Relaxed structures: amorphous Al81Hf19 oxynitride with 9% N

A learned potential made each cell by melting and quenching, and DFT then relaxed it at 0 K.

A cell of the glass, with its volume free (Al31Hf7N5O53), relaxed in r2SCAN+rVV10:
96
Lattice="10.2724 0 0 0 10.2724 0 0 0 10.2724" pbc="T T T"
O 8.648 9.569 0.001
Al 0.189 3.279 0.067
O 3.925 4.074 0.145
O 8.945 4.48 0.086
N 5.564 8.659 0.085
O 1.118 5.171 0.284
O 3.21 6.87 0.277
Al 2.737 0.666 0.737
O 4.551 0.954 0.737
N 6.03 5.992 0.733
Al 5.403 4.298 1.162
Al 7.785 6.191 1.288
Al 5.758 10.034 1.316
Hf 1.412 7.19 1.443
O 0.596 2.461 1.52
Hf 4.739 7.438 1.624
O 0.555 8.961 1.81
Al 8.872 9.397 1.766
O 7.318 0.059 1.908
O 8.181 7.745 2.139
O 2.613 0.34 2.451
O 4.797 9.288 2.61
O 3.056 6.831 2.699
O 8.142 2.402 2.84
O 5.106 4.085 2.928
O 7.862 5.405 2.882
O 0.372 6.388 2.893
O 9.52 0.327 2.957
Al 9.951 2.169 2.989
Al 1.01 10.167 3.18
Al 7.573 0.769 3.542
Al 4.166 0.441 3.64
O 5.568 6.84 3.562
O 5.814 1.256 3.697
Al 8.087 3.893 3.698
O 2.231 4.401 3.922
O 9.829 3.787 3.993
Al 0.635 5.128 4.019
Hf 7.45 7.237 3.982
O 0.995 1.54 4.112
Hf 3.933 5.583 4.05
O 7.587 9.18 4.284
O 3.649 2.12 4.368
O 1.461 9.127 4.546
Al 5.313 2.787 4.589
Al 2.086 2.777 4.679
O 7.077 3.549 5.108
O 8.262 1.098 5.276
O 3.923 10.071 5.384
O 3.073 6.751 5.455
Al 1.124 7.623 5.482
O 4.809 4.438 5.612
O 0.538 5.862 5.674
O 7.735 6.022 5.717
O 9.563 8.017 5.656
Al 2.296 9.852 5.945
O 5.721 1.869 6.251
O 1.622 3.286 6.319
Hf 8.165 9.545 6.252
Al 7.465 2.117 6.484
Al 6.724 4.735 6.497
O 6.303 9.218 6.537
Al 5.164 0.245 6.601
Al 9.103 6.636 6.669
N 1.866 8.388 7.043
Al 1.073 4.744 7.241
Al 3.165 7.139 7.206
O 1.873 0.697 7.277
Al 4.19 4.601 7.312
O 7.681 3.531 7.597
O 7.82 0.813 7.732
O 3.755 2.966 7.778
O 8.153 7.812 7.807
Al 2.045 2.35 7.905
N 5.748 5.407 7.914
N 2.687 5.505 7.942
O 9.88 5.638 7.901
O 4.491 7.861 8.101
O 4.684 0.434 8.319
O 9.997 9.718 8.3
Al 1.465 9.536 8.371
O 0.855 3.462 8.647
Hf 6.283 7.015 9
Al 8.859 0.583 9.095
Al 9.194 8.273 9.237
Al 4.287 9.216 9.198
Hf 4.576 2.262 9.442
Al 7.859 3.394 9.395
O 2.533 1.834 9.698
O 9.09 2.145 9.718
Al 9.92 5.833 9.653
Al 2.779 5.311 9.808
O 0.402 7.482 9.812
O 2.579 9.538 9.798
O 8.313 6.8 9.955
O 6.317 3.132 10.254

A cell of the glass, with its volume free (Al32Hf8N6O55), relaxed in r2SCAN+rVV10:
101
Lattice="10.4075 0 0 0 10.4075 0 0 0 10.4075" pbc="T T T"
Al 6.233 0.929 0.114
Hf 7.414 4.136 0.06
Hf 1.607 5.327 0.132
Al 3.899 9.136 0.215
O 8.889 2.613 0.516
Al 9.569 7.125 0.516
O 10.363 9.048 0.808
O 4.771 0.103 0.915
O 6.043 2.64 0.857
O 3.305 6.141 0.855
O 7.72 0.331 1.014
O 8.763 5.491 0.989
O 6.015 5.539 1.126
O 2.905 2.279 1.289
Al 8.675 9.292 1.436
O 2.831 9.039 1.605
O 0.647 6.701 1.651
Al 4.528 2.891 1.773
O 0.987 4.106 1.788
Al 8.773 1.506 1.892
O 8.253 7.681 1.976
Al 4.364 5.884 2.289
Al 7.119 6.366 2.326
Al 3.696 0.183 2.516
Al 1.848 7.824 2.465
Al 1.621 2.5 2.633
O 10.354 1.749 2.711
O 4.181 4.242 2.839
Hf 9.984 5.181 2.765
O 4.833 1.624 3.026
O 9.075 10.047 2.986
O 2.099 0.734 3.112
O 5.622 6.925 3.136
O 3.157 6.924 3.226
O 7.92 2.184 3.282
O 7.96 5.257 3.448
Al 0.484 0.067 3.562
O 1.038 8.724 3.786
O 4.327 9.566 3.888
Al 6.325 1.878 3.985
Al 4.422 7.823 4.07
O 2.039 3.265 4.22
O 0.68 6.051 4.24
O 10.058 3.843 4.271
Al 9.359 2.234 4.456
O 5.978 3.515 4.551
Al 7.499 4.318 4.889
Hf 3.938 3.46 5.028
Hf 8.199 9.701 4.966
N 9.973 0.618 5.107
Al 0.524 7.591 5.065
N 6.518 0.551 5.217
Al 1.117 4.548 5.203
O 9.193 7.879 5.154
Al 4.679 0.117 5.354
O 6.701 8.115 5.468
O 3.887 1.625 5.592
O 4.001 7.573 5.721
O 8.342 2.954 5.785
O 2.765 4.97 5.872
Al 7.986 7.081 6.336
N 7.551 5.306 6.402
O 1.407 7.257 6.585
O 0.157 4.812 6.795
Al 3.052 6.445 6.816
Al 5.414 8.049 6.767
O 1.885 0.215 6.937
O 4.865 3.717 6.963
Hf 10.4 0.531 7.102
N 4.804 9.818 7.103
N 8.381 9.971 7.097
Al 9.012 3.931 7.174
Al 6.018 5.039 7.305
Hf 6.605 0.523 7.432
O 4.806 6.409 7.559
O 9.303 7.152 7.558
O 9.869 2.28 7.812
Al 0.438 6.321 7.808
Al 3.271 0.128 7.93
O 6.869 7.763 7.886
Al 8.915 8.668 8.312
O 2.551 6.043 8.614
O 0.03 9.463 8.604
Al 4.837 3.063 8.656
O 3.564 1.704 8.76
O 6.274 1.958 8.838
O 8.788 4.112 8.942
N 6.06 4.643 9.056
O 6.442 10.011 9.314
O 2.703 9.571 9.409
Al 10.023 2.749 9.533
Al 6.595 8.313 9.502
O 1.144 3.656 9.562
Hf 4.5 5.837 9.604
O 0.222 6.468 9.601
O 3.702 3.902 9.908
O 0.913 1.266 10.005
Al 2.407 2.413 9.954
O 8.307 8.197 9.99
Al 0.98 9.896 9.997
O 5.033 7.847 10.133

A cell of the glass, with its volume free (Al31Hf7N5O53), relaxed in r2SCAN+rVV10:
96
Lattice="10.1914 0 0 0 10.1914 0 0 0 10.1914" pbc="T T T"
O 1.445 0.407 0.174
Al 9.225 7.614 0.298
O 0.78 7.167 0.425
Al 2.945 9.825 0.43
Hf 7.305 0.515 0.527
N 6.425 2.437 0.697
Al 6.805 7.116 0.732
O 4.827 4.709 1.144
O 7.972 8.728 1.236
O 8.356 6.285 1.327
O 3.651 1.986 1.445
Al 1.898 2.539 1.435
O 9.14 3.695 1.548
Al 1.223 7.1 2.174
N 3.286 9.518 2.199
Al 5.783 3.506 2.251
Al 3.502 5.021 2.269
O 2.983 6.713 2.318
O 2.046 4.066 2.419
N 5.919 7.336 2.446
O 6.015 10.082 2.45
Al 4.417 0.754 2.624
O 8.125 1.256 2.557
O 0.866 1.619 2.55
Al 9.443 2.352 2.706
Al 8.794 5.175 2.669
Al 4.179 8.019 2.811
Al 7.124 8.695 2.818
O 0.689 8.585 2.883
O 7.031 4.558 2.959
O 0.278 5.864 2.986
O 5.539 2.101 3.394
O 4.416 4.194 3.486
Hf 1.637 10.118 3.542
Al 6.484 6.09 3.67
Al 6.854 0.909 3.884
O 9.409 3.632 4.027
O 8.177 6.466 4.104
O 3.483 1.007 4.158
O 7.84 9.454 4.191
Hf 1.243 4.687 4.346
Al 4.006 2.766 4.479
O 4.229 8.352 4.568
O 0.172 0.749 4.945
O 2.188 2.992 4.933
O 2.519 5.974 5.038
O 5.478 6.085 5.077
O 7.674 1.766 5.287
O 5.696 0.327 5.396
Al 9.055 9.817 5.382
Al 8.479 3.284 5.534
O 2.215 9.488 5.539
Al 9.055 6.802 5.586
Al 4.031 9.956 5.713
O 9.97 8.319 5.754
O 10.125 5.401 5.94
O 4.839 3.294 5.972
Hf 3.851 7.049 6.064
Al 5.74 4.769 6.189
Hf 1.388 1.727 6.375
O 7.465 4.482 6.425
Al 6.836 0.84 6.627
O 9.755 2.792 6.637
O 3.366 1.208 6.815
Al 1.153 8.815 6.778
O 8.13 9.872 6.912
O 8.011 7.08 6.995
O 4.453 8.733 7.189
Al 0.127 4.309 7.323
Al 4.556 2.335 7.441
O 4.797 5.712 7.374
O 1.713 3.625 7.474
O 1.846 7.404 7.534
O 0.785 0.185 7.631
O 6.111 1.718 7.894
Al 7.871 5.701 8.136
Al 8.002 8.567 8.18
O 9.294 4.736 8.646
N 4.084 3.229 8.957
Al 4.887 8.844 8.972
Al 2.369 3.829 9.067
O 6.786 4.681 9.12
O 6.662 9.387 9.094
O 9.518 8.881 9.184
Al 0.08 0.326 9.302
Al 2.03 7.143 9.28
Hf 4.847 5.23 9.368
O 2.747 5.545 9.43
O 7.895 7.083 9.353
O 3.17 8.399 9.635
N 8.826 1.421 9.756
O 5.378 7.181 9.822
O 4.497 0.277 9.88
Hf 8.25 3.338 10.009
Al 4.758 2.039 10.15
O 1.282 3.125 10.147

A cell of the glass, with its volume free (Al31Hf7N5O53), relaxed in r2SCAN+rVV10:
96
Lattice="10.1975 0 0 0 10.1975 0 0 0 10.1975" pbc="T T T"
Al 8.468 3.436 0.108
O 2.394 9 0.05
Al 3.439 2.919 0.238
O 6.088 6.594 0.318
N 1.716 6.155 0.384
Al 0.153 7.147 0.574
Al 3.079 0.318 0.815
O 1.333 1.015 0.938
O 7.644 8.471 1.041
Al 6.09 1.397 1.089
O 7.292 2.613 1.408
O 9.009 6.298 1.373
Al 2.606 7.852 1.381
O 4.39 1.709 1.503
O 9.419 3.594 1.612
Al 2.412 5.298 1.82
O 3.127 3.725 1.867
O 3.778 9.2 1.921
O 0.819 8.039 1.986
O 9.153 0.696 2.071
Hf 7.023 6.685 2.096
Al 8.009 9.65 2.234
O 6.438 0.24 2.4
O 5.975 5.022 2.482
Al 9.586 5.065 2.487
Al 0.736 0.876 2.622
O 3.311 6.646 2.574
Al 8.67 2.317 2.717
O 1.054 5.165 2.927
Al 5.109 9.478 3.022
O 2.499 1.076 3.098
Al 3.497 2.545 3.201
N 5.904 7.861 3.477
O 8.533 8.517 3.502
O 0.078 2.223 3.57
Al 0.107 8.203 3.611
O 8.304 5.375 3.708
O 0.776 9.765 3.894
Hf 6.441 4.178 4.139
O 5.048 2.654 4.245
O 7.796 2.643 4.332
O 4.337 0.026 4.42
O 2.396 3.274 4.483
Al 1.615 4.838 4.535
Hf 4.136 7.027 4.496
Al 2.498 10.082 4.478
O 0.221 6.846 4.73
Al 7.172 8.451 4.736
O 2.661 8.333 5.012
Al 0.845 2.508 5.109
O 5.379 5.397 5.326
O 6.837 10.055 5.271
O 0.188 4.271 5.394
Al 9.077 5.715 5.463
N 2.828 5.761 5.487
Hf 5.457 1.131 5.741
O 1.848 1.006 5.754
O 7.794 7.196 5.768
Al 8.233 2.809 6.121
O 9.719 1.846 6.279
O 5.181 7.722 6.258
N 7.818 4.623 6.442
Hf 1.459 7.017 6.457
Al 6.436 6.287 6.614
Al 0.454 0.393 6.692
O 0.09 8.864 6.672
O 3.815 2.679 7.014
O 4.251 0.149 7.062
O 7.053 1.838 7.107
Hf 3.773 4.645 7.061
O 9.784 6.343 7.166
Al 4.227 8.62 7.441
Al 9.04 7.996 7.659
O 2.517 8.196 7.695
Al 3.056 1.263 7.825
O 2.069 5.362 7.83
O 5.331 5.643 7.868
O 8.039 9.458 8.138
Al 8.458 5.223 8.152
N 1.283 0.611 8.302
O 7.627 6.915 8.285
Al 7.719 0.975 8.548
Al 1.418 9.039 8.837
O 4.912 8.52 8.998
O 10.141 8.064 9.246
O 9.701 4.614 9.257
Al 1.262 4.885 9.321
O 9.059 1.935 9.39
O 7.277 4.347 9.358
O 3.534 1.325 9.539
Al 5.715 5.153 9.535
Hf 6.731 8.439 9.469
Al 0.684 1.727 9.639
O 4.315 4.143 9.584
O 1.722 3.21 9.69
O 6.577 0.526 9.825

A cell of the glass, with its volume free (Al32Hf8N6O55), relaxed in r2SCAN+rVV10:
101
Lattice="10.4503 0 0 0 10.4503 0 0 0 10.4503" pbc="T T T"
Al 7.305 6.427 0.021
Al 3.267 0.433 0.091
O 5.815 7.584 0.094
O 8.552 7.718 0.116
O 1.047 8.813 0.215
O 5.997 5.115 0.331
O 3.328 4.783 0.492
Al 4.521 6.251 0.488
Al 0.256 10.438 0.47
O 5.007 0.414 0.955
O 0.307 3.868 1.234
O 2.768 7.335 1.249
Hf 1.731 5.17 1.601
Hf 8.948 3.938 1.759
Al 9.162 7.762 1.777
O 2.671 0.249 1.851
O 0.073 1.2 1.904
O 7.771 5.721 1.934
Al 1.256 8.259 1.93
O 0.21 6.805 1.956
O 9.889 9.373 1.995
Al 6.084 5.067 2.312
O 4.864 6.293 2.285
O 5.636 3.35 2.394
O 8.198 2.241 2.513
Al 4.367 10.371 2.511
O 2.433 3.117 2.623
O 7.091 0.122 2.676
Al 8.965 0.518 2.653
Al 1.632 1.505 2.708
Al 3.639 7.406 2.974
Al 6.489 1.856 3.178
Al 4.079 3.03 3.236
O 8.171 7.743 3.262
O 4.914 8.81 3.265
O 2.555 5.912 3.381
O 2.19 8.573 3.435
N 4.563 1.307 3.614
O 9.431 4.682 3.612
Al 8.18 6.019 3.81
O 6.656 5.156 4.081
Hf 6.981 9.161 4.126
O 8.856 10.364 4.412
N 1.399 0.958 4.524
O 4.281 4.09 4.726
Al 2.087 9.634 4.858
N 6.502 2.271 5.004
Al 5.997 4.013 5.236
Hf 2.784 5.408 5.339
Al 4.905 0.982 5.385
O 8.843 6.242 5.429
O 1.567 3.733 5.527
O 6.581 7.623 5.594
O 3.628 9.865 5.627
Hf 10.167 0.602 5.741
O 9.461 2.62 5.652
Hf 10.134 4.636 5.667
O 3.8 7.181 5.691
O 0.976 6.296 5.833
N 6.122 10.102 5.833
Al 2.093 2.086 5.879
O 0.675 9.175 5.909
Al 4.936 8.602 5.995
Al 7.794 2.491 6.217
O 3.783 1.994 6.496
O 6.951 4.014 6.842
Al 0.729 7.691 6.913
Hf 7.928 6.935 7.045
O 1.055 1.359 7.164
O 8.169 1.129 7.344
O 3.041 5.374 7.364
Al 6.96 10.223 7.419
O 9.561 4.883 7.549
Al 3.568 7.043 7.595
O 4.944 8.155 7.737
O 7.858 8.807 7.797
O 9.807 7.551 7.98
O 2.061 7.933 8.019
Al 3.84 2.62 8.155
O 2.258 3.225 8.618
O 4.735 4.018 8.618
O 7.09 6.17 8.647
Al 1.058 1.973 8.815
Hf 6.639 4.155 8.998
O 6.153 10.214 8.995
Al 8.663 1.533 9.141
O 9.982 2.767 9.145
Al 2.782 4.901 9.148
Al 10.051 4.62 9.232
Al 9.077 8.738 9.157
O 4.183 1.472 9.377
O 3.61 6.637 9.401
Al 5.218 8.75 9.386
N 7.136 2.326 9.734
N 9.4 10.44 9.661
O 1.117 5.431 9.751
Al 2.377 7.983 9.831
O 3.6 9.267 9.888
Al 5.813 1.149 10.043
O 1.604 0.915 10.073
O 8.571 4.828 10.227

A cell of the glass, with its volume free (Al31Hf7N5O53), relaxed in r2SCAN+rVV10:
96
Lattice="10.1548 0 0 0 10.1548 0 0 0 10.1548" pbc="T T T"
O 8.509 5.318 0.035
Al 9.088 7.769 0.033
O 3.599 0.528 0.203
O 1.928 8.506 0.153
O 1.749 5.114 0.293
Al 6.214 8.826 0.336
O 4.791 7.707 0.536
O 1.722 2.405 0.712
Al 10.123 2.544 0.859
O 7.528 7.749 0.973
O 9.099 1.161 1.212
O 6.791 4.331 1.454
N 0.091 7.3 1.514
Al 2.955 1.461 1.636
N 3.997 4.994 1.556
O 4.792 2.094 1.699
O 10.063 3.891 1.979
Hf 8.578 5.27 2.033
Al 4.457 6.796 2.048
Al 1.698 8.449 1.96
Al 5.235 3.811 2.125
O 6.16 9.575 2.063
Hf 1.962 4.401 2.228
O 2.104 0.076 2.339
O 2.914 7.342 2.653
Al 7.083 8.153 2.708
Al 8.668 0.674 2.82
Al 5.712 0.928 2.76
O 2.542 2.611 3.122
O 7.279 1.715 3.165
O 8.487 9.16 3.232
O 8.098 6.749 3.299
O 5.611 7.364 3.313
Al 9.663 7.779 3.336
O 1.062 8.552 3.725
O 9.984 1.105 3.901
O 5.537 3.621 3.875
O 1.611 5.332 3.875
Al 1.339 0.08 3.951
O 8.333 4.424 3.969
Al 7.205 3.147 4.227
O 4.867 0.794 4.254
Al 2.599 6.77 4.408
O 4.169 5.855 4.656
Al 2.216 2.385 4.878
O 9.815 7.014 4.898
Al 8.463 5.874 5.104
Al 4.545 4.263 5.217
Al 5.335 7.204 5.192
N 2.293 0.624 5.429
O 0.63 3.014 5.425
O 3.555 8.149 5.378
Al 9.49 1.834 5.528
O 7.823 2.505 5.733
O 3.001 3.672 5.711
O 6.79 6.134 5.673
O 6.043 8.835 5.88
Hf 4.346 10.072 5.87
Al 1.341 4.543 6.125
O 1.918 6.302 6.196
O 9.764 0.466 6.525
O 5.637 3.863 6.546
O 9.735 5.252 6.478
Al 0.209 7.166 6.612
Al 1.22 0.069 6.886
O 8.738 7.696 6.977
Al 6.603 2.407 7.145
O 4.772 6.669 7.073
Al 3 7.468 7.089
Al 6.128 5.451 7.232
O 1.386 8.482 7.154
O 5.008 1.312 7.269
Hf 7.481 9.004 7.402
O 7.519 0.869 7.532
O 1.348 4.059 7.868
O 7.617 4.922 7.996
O 3.782 8.862 8.087
O 1.87 0.868 8.368
Hf 9.588 4.748 8.49
O 6.345 8.09 8.767
Al 1.671 2.65 8.948
O 3.023 6.514 8.892
O 0.054 6.762 8.902
Al 4.781 7.237 8.9
N 6.659 2.776 9.113
N 9.749 2.73 9.244
O 3.489 3.21 9.218
O 5.365 5.406 9.179
Hf 4.93 1.701 9.28
O 8.746 9.313 9.278
Al 2.703 9.669 9.263
Hf 8.195 1.194 9.39
Al 6.9 4.526 9.703
Al 3.568 4.92 9.787
O 6.327 0.333 9.905
Al 1.475 6.796 9.958
